Relaxed structures from a DFT study of Mg on Ga's site at the extrinsic stacking fault on (0001) in GaN (P63mc)

They can include metastable forms and reference structures, such as a clean host or a free molecule. Learned potentials proposed many of the starting structures, and made any amorphous part.

A guest at one site (Ga131MgN132, charge -1), relaxed in r2SCAN:
264
Lattice="9.551 -5.5143 0 0 11.0286 0 0 0 28.5262" pbc="T T T"
N 4.776 -2.758 1.946
N 7.959 -2.758 1.945
N 0 -0.001 1.944
N 3.184 -0.001 1.945
N 6.368 -0.001 1.945
N 1.592 2.757 1.945
N 4.776 2.757 1.946
N 7.959 2.757 1.945
N 0 5.514 1.946
N 3.184 5.514 1.945
N 6.368 5.514 1.945
N 1.592 8.271 1.945
Ga 6.368 -3.677 2.584
Ga 1.592 -0.919 2.583
Ga 4.776 -0.919 2.584
Ga 7.959 -0.92 2.584
Ga 0 1.837 2.583
Ga 3.184 1.837 2.584
Ga 6.368 1.838 2.584
Ga 1.592 4.595 2.584
Ga 4.776 4.595 2.584
Ga 7.96 4.595 2.583
Ga 0 7.352 2.584
Ga 3.184 7.352 2.584
N 6.368 -3.677 4.535
N 1.592 -0.92 4.535
N 4.776 -0.92 4.535
N 7.959 -0.92 4.535
N 0 1.838 4.535
N 3.184 1.838 4.535
N 6.368 1.838 4.535
N 1.592 4.595 4.535
N 4.776 4.595 4.535
N 7.959 4.595 4.535
N 0 7.352 4.535
N 3.184 7.352 4.535
Ga 4.776 -2.758 5.178
Ga 7.96 -2.758 5.178
Ga 0 -0.001 5.177
Ga 3.184 -0.001 5.178
Ga 6.368 -0.001 5.178
Ga 1.592 2.757 5.178
Ga 4.776 2.757 5.178
Ga 7.959 2.757 5.178
Ga 0 5.514 5.178
Ga 3.184 5.514 5.178
Ga 6.368 5.514 5.178
Ga 1.592 8.271 5.178
N 4.776 -2.758 7.126
N 7.96 -2.757 7.126
N 0 -0.001 7.126
N 3.184 -0.001 7.126
N 6.368 -0.001 7.126
N 1.592 2.757 7.126
N 4.776 2.757 7.126
N 7.959 2.757 7.126
N 0 5.514 7.126
N 3.184 5.514 7.126
N 6.367 5.513 7.126
N 1.592 8.271 7.126
Ga 6.368 -3.677 7.772
Ga 1.592 -0.92 7.772
Ga 4.776 -0.92 7.773
Ga 7.959 -0.919 7.773
Ga 0 1.838 7.772
Ga 3.184 1.837 7.772
Ga 6.368 1.837 7.773
Ga 1.592 4.595 7.773
Ga 4.776 4.595 7.773
Ga 7.96 4.595 7.772
Ga 0 7.352 7.772
Ga 3.184 7.352 7.773
N 6.369 -3.677 9.717
N 1.592 -0.919 9.718
N 4.776 -0.92 9.719
N 7.959 -0.919 9.719
N 0 1.838 9.718
N 3.183 1.837 9.717
N 6.367 1.837 9.719
N 1.592 4.595 9.719
N 4.776 4.595 9.719
N 7.96 4.595 9.718
N 0 7.353 9.717
N 3.184 7.352 9.719
Ga 4.778 -2.759 10.365
Ga 7.96 -2.758 10.366
Ga 0 0 10.367
Ga 3.184 0 10.366
Ga 6.368 0 10.368
Ga 1.592 2.756 10.366
Ga 4.774 2.756 10.365
Ga 7.96 2.757 10.366
Ga 0 5.516 10.365
Ga 3.184 5.514 10.368
Ga 6.368 5.514 10.366
Ga 1.592 8.271 10.366
N 4.78 -2.76 12.309
N 7.96 -2.758 12.31
N 0 0 12.311
N 3.183 -0.001 12.31
N 6.368 0 12.315
N 1.592 2.756 12.31
N 4.772 2.754 12.309
N 7.959 2.757 12.31
N 0 5.519 12.309
N 3.184 5.514 12.315
N 6.368 5.513 12.31
N 1.592 8.272 12.31
Ga 7.961 -4.597 12.968
Ga 3.187 -1.841 12.96
Ga 6.37 -1.84 12.966
Ga 1.591 0.918 12.968
Ga 4.773 0.917 12.966
Ga 7.96 0.921 12.966
Ga 0 3.68 12.96
Ga 3.182 3.674 12.966
Ga 6.364 3.674 12.96
Ga 1.592 6.436 12.966
Ga 4.778 6.432 12.966
Ga 0 9.192 12.968
N 7.961 -4.597 14.908
N 3.195 -1.845 14.895
N 6.372 -1.84 14.911
N 1.591 0.918 14.908
N 4.773 0.915 14.911
N 7.958 0.923 14.911
N 0 3.688 14.896
N 3.18 3.674 14.911
N 6.357 3.669 14.896
N 1.593 6.437 14.911
N 4.779 6.43 14.911
N 0 9.192 14.908
Ga 6.375 -3.681 15.564
Ga 1.602 -0.925 15.573
Ga 4.777 -0.924 15.562
Ga 7.963 -0.916 15.562
Ga 0 1.848 15.573
Ga 3.177 1.834 15.564
Ga 6.363 1.839 15.562
Ga 1.589 4.598 15.562
Ga 4.775 4.59 15.562
Ga 7.95 4.589 15.573
Ga 0 7.36 15.564
Ga 3.189 7.353 15.561
N 6.37 -3.678 17.512
N 1.66 -0.958 17.482
N 4.792 -0.924 17.51
N 7.956 -0.903 17.51
N 3.182 1.836 17.512
N 6.355 1.826 17.51
N 0 1.916 17.482
N 1.596 4.612 17.51
N 4.76 4.59 17.51
N 7.892 4.556 17.482
N 3.196 7.34 17.51
N 0 7.355 17.512
Ga 4.781 -2.761 18.15
Ga 7.976 -2.753 18.143
Ga 3.18 -0.017 18.142
Ga 1.576 2.762 18.143
Ga 4.771 2.754 18.15
Ga 7.948 2.768 18.143
Ga 6.372 5.498 18.142
Ga 1.604 8.283 18.142
Mg 0 0 18.157
Ga 6.368 -0.001 18.153
Ga 0 5.52 18.15
Ga 3.184 5.514 18.153
N 4.777 -2.758 20.108
N 7.96 -2.754 20.107
N 3.187 -0.002 20.107
N 6.368 0 20.11
N 1.592 2.76 20.108
N 4.775 2.756 20.108
N 7.957 2.755 20.108
N 0 5.515 20.108
N 3.184 5.514 20.11
N 6.365 5.512 20.108
N 1.595 8.27 20.107
N 0 0 20.198
Ga 6.372 -3.679 20.735
Ga 1.581 -0.913 20.746
Ga 4.774 -0.919 20.74
Ga 7.96 -0.921 20.74
Ga 0 1.825 20.747
Ga 3.18 1.835 20.735
Ga 6.369 1.839 20.74
Ga 1.592 4.593 20.74
Ga 4.778 4.596 20.74
Ga 7.971 4.601 20.747
Ga 0.001 7.357 20.735
Ga 3.182 7.354 20.74
N 6.368 -3.677 22.699
N 1.602 -0.925 22.716
N 4.778 -0.92 22.701
N 7.959 -0.917 22.701
N 0 1.849 22.716
N 3.183 1.837 22.699
N 6.366 1.836 22.701
N 1.592 4.597 22.701
N 4.774 4.594 22.701
N 7.95 4.589 22.716
N 0 7.353 22.699
N 3.186 7.351 22.701
Ga 4.777 -2.758 23.33
Ga 7.959 -2.756 23.334
Ga 0 -0.001 23.319
Ga 3.185 -0.001 23.334
Ga 6.368 -0.001 23.331
Ga 1.592 2.758 23.335
Ga 4.774 2.756 23.33
Ga 7.958 2.756 23.335
Ga 0 5.515 23.33
Ga 3.184 5.514 23.331
Ga 6.366 5.513 23.335
Ga 1.594 8.27 23.335
N 4.775 -2.757 25.291
N 7.957 -2.756 25.295
N 0 -0.001 25.288
N 3.186 0.001 25.294
N 6.368 -0.001 25.291
N 1.594 2.758 25.295
N 4.776 2.757 25.291
N 7.959 2.754 25.295
N 0 5.513 25.291
N 3.184 5.514 25.291
N 6.365 5.515 25.295
N 1.592 8.268 25.294
Ga 6.367 -3.676 25.926
Ga 1.591 -0.919 25.92
Ga 4.776 -0.92 25.925
Ga 7.959 -0.919 25.925
Ga 0 1.836 25.92
Ga 3.185 1.838 25.926
Ga 6.367 1.837 25.925
Ga 1.592 4.595 25.925
Ga 4.775 4.595 25.925
Ga 7.961 4.595 25.92
Ga 0 7.351 25.926
Ga 3.184 7.352 25.925
N 6.367 -3.676 27.883
N 1.592 -0.92 27.88
N 4.776 -0.92 27.882
N 7.96 -0.919 27.882
N 0 1.838 27.88
N 3.184 1.838 27.883
N 6.367 1.837 27.882
N 1.592 4.595 27.882
N 4.775 4.594 27.882
N 7.959 4.595 27.88
N 0 7.351 27.883
N 3.185 7.352 27.882
Ga 4.776 -2.758 28.518
Ga 7.96 -2.758 28.516
Ga 0 -0.001 28.515
Ga 3.184 -0.001 28.516
Ga 6.368 -0.001 28.517
Ga 1.592 2.757 28.516
Ga 4.776 2.757 28.518
Ga 7.959 2.757 28.516
Ga 0 5.514 28.518
Ga 3.184 5.514 28.517
Ga 6.368 5.513 28.516
Ga 1.592 8.271 28.516

A guest at one site (Ga131MgN132, charge -1), relaxed in r2SCAN:
264
Lattice="9.551 -5.5143 0 0 11.0286 0 0 0 28.5262" pbc="T T T"
N 7.958 -2.756 1.952
N 0.001 0 1.951
N 3.184 -0.011 1.965
N 6.367 0 1.951
N 9.55 0.001 1.952
N 1.583 2.762 1.966
N 4.785 2.762 1.965
N 7.961 2.758 1.952
N 3.184 5.514 1.951
N 6.369 5.515 1.952
N 1.592 8.269 1.952
N 4.776 8.269 1.952
Ga 6.368 -3.676 2.583
Ga 4.775 -0.92 2.585
Ga 7.958 -0.918 2.582
Ga -0.001 1.839 2.585
Ga 3.184 1.838 2.57
Ga 6.369 1.839 2.585
Ga 1.591 4.596 2.585
Ga 4.777 4.596 2.585
Ga 7.961 4.596 2.582
Ga 0 7.352 2.583
Ga 3.184 7.351 2.582
Ga 1.592 10.108 2.585
N 6.368 -3.676 4.543
N 9.549 -3.677 4.545
N 4.778 -0.92 4.545
N 7.96 -0.919 4.542
N 3.184 1.838 4.539
N 6.37 1.837 4.545
N 1.592 4.598 4.545
N 4.776 4.598 4.545
N 7.959 4.595 4.542
N 0 7.352 4.543
N 3.184 7.353 4.542
N 1.59 10.108 4.545
Ga 4.776 -2.757 5.176
Ga 7.959 -2.757 5.176
Ga -0.001 0 5.177
Ga 3.184 0.001 5.172
Ga 6.368 0 5.177
Ga 1.593 2.757 5.172
Ga 4.775 2.757 5.172
Ga 7.96 2.757 5.176
Ga 0 5.515 5.176
Ga 3.184 5.515 5.177
Ga 6.368 5.515 5.176
Ga 1.592 8.271 5.176
N 4.776 -2.758 7.133
N 7.959 -2.757 7.133
N 0 0 7.134
N 3.184 0 7.131
N 6.368 0 7.134
N 1.592 2.757 7.131
N 4.776 2.757 7.131
N 7.96 2.757 7.133
N 0 5.514 7.133
N 3.184 5.515 7.134
N 6.368 5.514 7.133
N 1.592 8.271 7.133
Ga 6.368 -3.676 7.769
Ga 1.593 -0.919 7.767
Ga 4.775 -0.919 7.767
Ga 7.959 -0.919 7.769
Ga 0.001 1.838 7.767
Ga 3.184 1.838 7.766
Ga 6.367 1.838 7.767
Ga 1.592 4.595 7.767
Ga 4.776 4.595 7.767
Ga 7.96 4.595 7.769
Ga 0 7.352 7.769
Ga 3.184 7.352 7.769
N 6.368 -3.676 9.723
N 1.592 -0.919 9.722
N 4.776 -0.919 9.722
N 7.96 -0.919 9.723
N 0 1.838 9.722
N 3.184 1.838 9.722
N 6.368 1.838 9.722
N 1.592 4.595 9.722
N 4.776 4.595 9.722
N 7.96 4.595 9.723
N 0 7.352 9.723
N 3.184 7.353 9.723
Ga 4.776 -2.757 10.36
Ga 7.96 -2.757 10.36
Ga 0.001 0 10.36
Ga 3.184 0 10.36
Ga 6.368 0 10.36
Ga 1.592 2.757 10.36
Ga 4.776 2.757 10.36
Ga 7.959 2.757 10.36
Ga 0.001 5.514 10.36
Ga 3.184 5.514 10.36
Ga 6.368 5.514 10.36
Ga 1.592 8.272 10.36
N 4.776 -2.757 12.314
N 7.96 -2.757 12.314
N 0.001 0 12.314
N 3.184 0 12.313
N 6.368 0 12.314
N 1.592 2.757 12.313
N 4.776 2.757 12.313
N 7.96 2.757 12.314
N 0 5.514 12.314
N 3.184 5.514 12.314
N 6.368 5.514 12.314
N 1.592 8.272 12.314
Ga 7.96 -4.595 12.957
Ga 3.184 -1.838 12.957
Ga 6.368 -1.838 12.957
Ga 1.592 0.919 12.958
Ga 4.776 0.919 12.958
Ga 7.96 0.919 12.957
Ga 0.001 3.676 12.957
Ga 3.184 3.676 12.958
Ga 6.368 3.676 12.957
Ga 1.592 6.433 12.957
Ga 4.776 6.433 12.957
Ga 0 9.191 12.957
N 7.96 -4.595 14.908
N 3.184 -1.838 14.908
N 6.368 -1.838 14.908
N 1.592 0.919 14.908
N 4.776 0.919 14.908
N 7.959 0.919 14.908
N 0.001 3.676 14.908
N 3.184 3.676 14.908
N 6.368 3.676 14.908
N 1.592 6.433 14.908
N 4.776 6.433 14.908
N 0.001 9.191 14.908
Ga 6.368 -3.676 15.555
Ga 1.593 -0.919 15.555
Ga 4.776 -0.919 15.555
Ga 7.96 -0.919 15.554
Ga 0.001 1.838 15.555
Ga 3.184 1.838 15.555
Ga 6.368 1.838 15.555
Ga 1.592 4.595 15.555
Ga 4.776 4.595 15.555
Ga 7.96 4.595 15.554
Ga 0 7.352 15.555
Ga 3.184 7.352 15.554
N 6.368 -3.676 17.502
N 1.593 -0.919 17.502
N 4.776 -0.919 17.502
N 7.96 -0.919 17.501
N 0.001 1.838 17.502
N 3.184 1.838 17.502
N 6.368 1.838 17.502
N 1.592 4.595 17.502
N 4.776 4.595 17.502
N 7.959 4.595 17.501
N 0 7.352 17.502
N 3.184 7.352 17.501
Ga 4.776 -2.758 18.154
Ga 7.959 -2.757 18.154
Ga 0 0 18.153
Ga 3.184 0.001 18.156
Ga 6.368 0 18.153
Ga 1.593 2.756 18.156
Ga 4.775 2.756 18.156
Ga 7.96 2.757 18.154
Ga 0 5.514 18.154
Ga 3.184 5.515 18.153
Ga 6.368 5.514 18.154
Ga 1.593 8.271 18.154
N 7.959 -2.757 20.096
N 3.184 0.001 20.099
N 6.369 -0.001 20.095
N 1.593 2.756 20.099
N 4.775 2.756 20.099
N 7.961 2.758 20.096
N -0.001 5.514 20.096
N 3.184 5.515 20.095
N 6.369 5.514 20.096
N 1.593 8.27 20.096
N 4.776 8.27 20.096
N -0.001 11.028 20.095
Ga 6.368 -3.676 20.749
Ga 1.591 -0.92 20.748
Ga 4.777 -0.92 20.748
Ga 0 1.837 20.748
Ga 6.369 1.837 20.748
Ga 1.593 4.596 20.748
Ga 4.776 4.596 20.748
Ga 0.001 7.352 20.749
Ga 7.96 -0.919 20.751
Ga 3.184 1.838 20.763
Ga 7.96 4.595 20.751
Ga 3.184 7.352 20.751
N 6.368 -3.676 22.691
N 9.545 -3.68 22.685
N 4.782 -0.923 22.685
N 7.961 -0.92 22.694
N 3.184 1.838 22.703
N 6.374 1.834 22.685
N 1.592 4.602 22.685
N 4.776 4.602 22.685
N 7.958 4.594 22.694
N 0 7.352 22.691
N 3.184 7.354 22.694
N 1.586 10.105 22.685
Ga 4.777 -2.756 23.345
Ga 7.96 -2.759 23.345
Ga 0.002 0.001 23.343
Ga 6.366 0.001 23.343
Ga 7.959 2.755 23.345
Ga 0.002 5.514 23.345
Ga 3.184 5.512 23.343
Ga 6.366 5.514 23.345
Ga 1.591 8.272 23.345
Ga 3.184 -0.012 23.357
Ga 1.582 2.763 23.357
Ga 4.786 2.763 23.357
N 7.942 -2.754 25.291
N 3.184 -0.088 25.263
N 0.002 0.001 25.291
N 6.366 0.001 25.291
N 9.54 0.013 25.291
N 1.517 2.8 25.263
N 4.851 2.8 25.262
N 7.977 2.76 25.291
N 3.184 5.512 25.291
N 6.379 5.527 25.291
N 1.586 8.254 25.291
N 4.782 8.254 25.291
Ga 6.368 -3.677 25.934
Ga 1.606 -0.925 25.922
Ga 4.762 -0.925 25.922
Ga 7.956 -0.917 25.927
Mg 3.184 1.838 25.918
Ga 0.003 1.852 25.922
Ga 6.365 1.852 25.922
Ga 1.581 4.585 25.922
Ga 4.787 4.586 25.922
Ga 7.963 4.597 25.927
Ga 3.184 7.348 25.927
Ga 0 7.352 25.934
N 6.368 -3.676 27.89
N 9.548 -3.675 27.886
N 4.776 -0.923 27.886
N 7.959 -0.919 27.885
N 6.371 1.839 27.886
N 1.589 4.597 27.886
N 4.778 4.597 27.886
N 7.96 4.595 27.885
N 0 7.352 27.89
N 3.184 7.352 27.885
N 1.592 10.106 27.886
N 3.184 1.838 27.966
Ga 4.775 -2.755 28.518
Ga 7.962 -2.758 28.518
Ga 0.004 0.002 28.514
Ga 3.184 0.014 28.521
Ga 6.364 0.002 28.514
Ga 1.605 2.75 28.521
Ga 4.763 2.75 28.521
Ga 7.957 2.757 28.518
Ga 0.002 5.512 28.518
Ga 3.184 5.51 28.514
Ga 6.366 5.512 28.518
Ga 1.593 8.273 28.518

A guest at one site (Ga131MgN132, charge -1), relaxed in r2SCAN:
264
Lattice="9.551 -5.5143 0 0 11.0286 0 0 0 28.5262" pbc="T T T"
Ga 6.368 0 0
Ga 3.184 5.514 0
N 4.776 -2.758 1.952
N 7.96 -2.754 1.952
N 0.001 0 2.032
N 3.187 -0.002 1.952
N 6.368 0 1.956
N 1.593 2.76 1.952
N 4.776 2.757 1.951
N 7.957 2.755 1.952
N 0.001 5.514 1.951
N 3.184 5.514 1.956
N 6.365 5.513 1.952
N 1.595 8.269 1.952
Ga 6.372 -3.678 2.58
Ga 1.58 -0.912 2.588
Ga 4.774 -0.919 2.585
Ga 7.961 -0.922 2.585
Ga 0.001 1.823 2.588
Ga 3.181 1.836 2.58
Ga 6.369 1.84 2.585
Ga 1.592 4.593 2.585
Ga 4.778 4.596 2.585
Ga 7.972 4.602 2.588
Ga 0.001 7.356 2.58
Ga 3.183 7.354 2.585
N 6.368 -3.677 4.544
N 4.778 -0.92 4.545
N 7.96 -0.918 4.545
N 3.184 1.837 4.544
N 6.366 1.837 4.545
N 1.593 4.597 4.545
N 4.774 4.594 4.545
N 0.001 7.352 4.544
N 3.186 7.351 4.545
N 1.602 -0.925 4.558
N 0.001 1.848 4.558
N 7.951 4.59 4.558
Ga 4.777 -2.758 5.175
Ga 7.96 -2.756 5.178
Ga 0.001 -0.001 5.162
Ga 3.185 -0.001 5.178
Ga 6.368 0 5.176
Ga 1.592 2.758 5.178
Ga 4.775 2.756 5.175
Ga 7.958 2.756 5.178
Ga 0.001 5.515 5.175
Ga 3.184 5.514 5.176
Ga 6.367 5.513 5.178
Ga 1.594 8.27 5.178
N 4.776 -2.757 7.135
N 7.958 -2.756 7.138
N 0.001 0 7.131
N 3.186 0.001 7.138
N 6.368 0 7.135
N 1.595 2.758 7.138
N 4.776 2.757 7.135
N 7.96 2.754 7.138
N 0.001 5.513 7.135
N 3.184 5.514 7.135
N 6.366 5.515 7.138
N 1.592 8.269 7.138
Ga 6.367 -3.676 7.77
Ga 1.591 -0.919 7.764
Ga 4.776 -0.919 7.769
Ga 7.96 -0.919 7.769
Ga 0.001 1.836 7.764
Ga 3.185 1.838 7.77
Ga 6.368 1.837 7.769
Ga 1.593 4.595 7.769
Ga 4.776 4.595 7.769
Ga 7.961 4.595 7.764
Ga 0.001 7.351 7.77
Ga 3.185 7.352 7.769
N 6.368 -3.676 9.726
N 1.593 -0.919 9.723
N 4.777 -0.92 9.726
N 7.96 -0.919 9.726
N 0.001 1.838 9.723
N 3.185 1.838 9.726
N 6.367 1.838 9.726
N 1.592 4.595 9.726
N 4.776 4.595 9.726
N 7.96 4.595 9.723
N 0.001 7.352 9.726
N 3.185 7.352 9.726
Ga 4.776 -2.758 10.36
Ga 7.96 -2.758 10.358
Ga 0.001 0 10.357
Ga 3.184 -0.001 10.359
Ga 6.368 0 10.36
Ga 1.592 2.757 10.358
Ga 4.776 2.757 10.36
Ga 7.96 2.757 10.359
Ga 0.001 5.514 10.36
Ga 3.184 5.514 10.36
Ga 6.368 5.514 10.358
Ga 1.593 8.272 10.359
N 4.776 -2.757 12.316
N 7.96 -2.757 12.315
N 0.001 0 12.314
N 3.184 0 12.315
N 6.368 0 12.316
N 1.592 2.757 12.315
N 4.776 2.757 12.316
N 7.96 2.757 12.315
N 0.001 5.514 12.316
N 3.184 5.514 12.316
N 6.368 5.514 12.315
N 1.593 8.271 12.315
Ga 7.96 -4.596 12.955
Ga 3.184 -1.838 12.956
Ga 6.368 -1.839 12.956
Ga 1.592 0.919 12.955
Ga 4.776 0.919 12.956
Ga 7.96 0.919 12.956
Ga 0.001 3.676 12.956
Ga 3.184 3.676 12.956
Ga 6.368 3.676 12.956
Ga 1.592 6.433 12.956
Ga 4.776 6.433 12.956
Ga 0.001 9.19 12.955
N 7.96 -4.596 14.909
N 3.184 -1.838 14.909
N 6.368 -1.838 14.909
N 1.592 0.919 14.909
N 4.776 0.919 14.909
N 7.96 0.919 14.909
N 0.001 3.676 14.909
N 3.184 3.676 14.909
N 6.368 3.676 14.909
N 1.592 6.433 14.909
N 4.776 6.433 14.909
N 0.001 9.19 14.909
Ga 6.368 -3.677 15.553
Ga 1.592 -0.919 15.553
Ga 4.776 -0.919 15.553
Ga 7.96 -0.919 15.553
Ga 0.001 1.838 15.553
Ga 3.184 1.838 15.553
Ga 6.368 1.838 15.553
Ga 1.592 4.595 15.553
Ga 4.776 4.595 15.553
Ga 7.96 4.595 15.553
Ga 0.001 7.352 15.553
Ga 3.184 7.352 15.553
N 6.368 -3.676 17.503
N 1.592 -0.919 17.502
N 4.776 -0.919 17.502
N 7.96 -0.919 17.502
N 0.001 1.838 17.502
N 3.184 1.838 17.503
N 6.368 1.838 17.502
N 1.592 4.595 17.502
N 4.776 4.595 17.502
N 7.96 4.595 17.502
N 0.001 7.353 17.503
N 3.184 7.352 17.502
Ga 4.776 -2.757 18.151
Ga 7.96 -2.757 18.152
Ga 0.001 0 18.152
Ga 3.184 0 18.152
Ga 6.368 0 18.151
Ga 1.592 2.757 18.152
Ga 4.776 2.757 18.151
Ga 7.96 2.757 18.152
Ga 0.001 5.514 18.151
Ga 3.184 5.514 18.151
Ga 6.368 5.514 18.152
Ga 1.592 8.272 18.152
N 4.776 -2.757 20.095
N 7.96 -2.757 20.097
N 0.001 0 20.096
N 3.184 0 20.097
N 6.368 0 20.096
N 1.592 2.757 20.097
N 4.776 2.757 20.095
N 7.96 2.758 20.097
N 0.001 5.514 20.095
N 3.184 5.514 20.096
N 6.368 5.514 20.097
N 1.593 8.272 20.097
Ga 6.368 -3.676 20.745
Ga 1.592 -0.918 20.748
Ga 4.776 -0.919 20.746
Ga 7.96 -0.919 20.746
Ga 0.001 1.837 20.748
Ga 3.185 1.838 20.745
Ga 6.368 1.838 20.746
Ga 1.592 4.596 20.746
Ga 4.776 4.595 20.746
Ga 7.961 4.596 20.748
Ga 0.001 7.352 20.745
Ga 3.185 7.353 20.746
N 6.367 -3.675 22.687
N 1.592 -0.918 22.691
N 4.777 -0.919 22.688
N 7.96 -0.917 22.688
N 0.001 1.838 22.691
N 3.186 1.839 22.687
N 6.367 1.838 22.688
N 1.592 4.597 22.688
N 4.775 4.595 22.688
N 7.961 4.596 22.691
N 0.001 7.351 22.687
N 3.186 7.353 22.688
Ga 4.776 -2.757 23.343
Ga 7.959 -2.756 23.34
Ga 3.185 0.001 23.34
Ga 6.368 0 23.342
Ga 1.594 2.758 23.34
Ga 4.776 2.758 23.343
Ga 7.96 2.757 23.34
Ga 0.001 5.515 23.343
Ga 3.185 5.515 23.342
Ga 6.367 5.516 23.34
Ga 1.592 8.271 23.34
Ga 0.001 0.001 23.356
N 4.775 -2.755 25.286
N 7.954 -2.752 25.277
N 0.001 0.001 25.296
N 3.191 0.005 25.277
N 6.368 0.001 25.284
N 1.599 2.762 25.277
N 4.778 2.759 25.286
N 7.96 2.751 25.277
N 0.001 5.513 25.286
N 3.184 5.515 25.284
N 6.362 5.519 25.277
N 1.593 8.265 25.277
Ga 6.37 -3.676 25.936
Ga 1.603 -0.924 25.949
Ga 4.776 -0.917 25.938
Ga 7.959 -0.919 25.938
Ga 3.183 1.838 25.936
Ga 6.37 1.839 25.938
Ga 0.001 1.851 25.949
Ga 1.594 4.595 25.938
Ga 4.777 4.598 25.938
Ga 7.95 4.59 25.949
Ga 0.001 7.355 25.936
Ga 3.183 7.353 25.938
N 6.37 -3.677 27.883
N 1.668 -0.962 27.855
N 4.794 -0.922 27.884
N 7.954 -0.902 27.884
N 3.183 1.837 27.883
N 6.356 1.825 27.884
N 0.001 1.925 27.855
N 1.598 4.612 27.884
N 4.759 4.592 27.884
N 7.885 4.552 27.855
N 3.196 7.339 27.884
N 0.001 7.354 27.883
Ga 4.78 -2.759 28.52
Ga 7.974 -2.752 28.515
Mg 0 0 28.511
Ga 3.182 -0.015 28.515
Ga 1.579 2.762 28.515
Ga 4.772 2.755 28.519
Ga 7.948 2.767 28.515
Ga 0.001 5.519 28.519
Ga 6.371 5.499 28.515
Ga 1.604 8.281 28.515
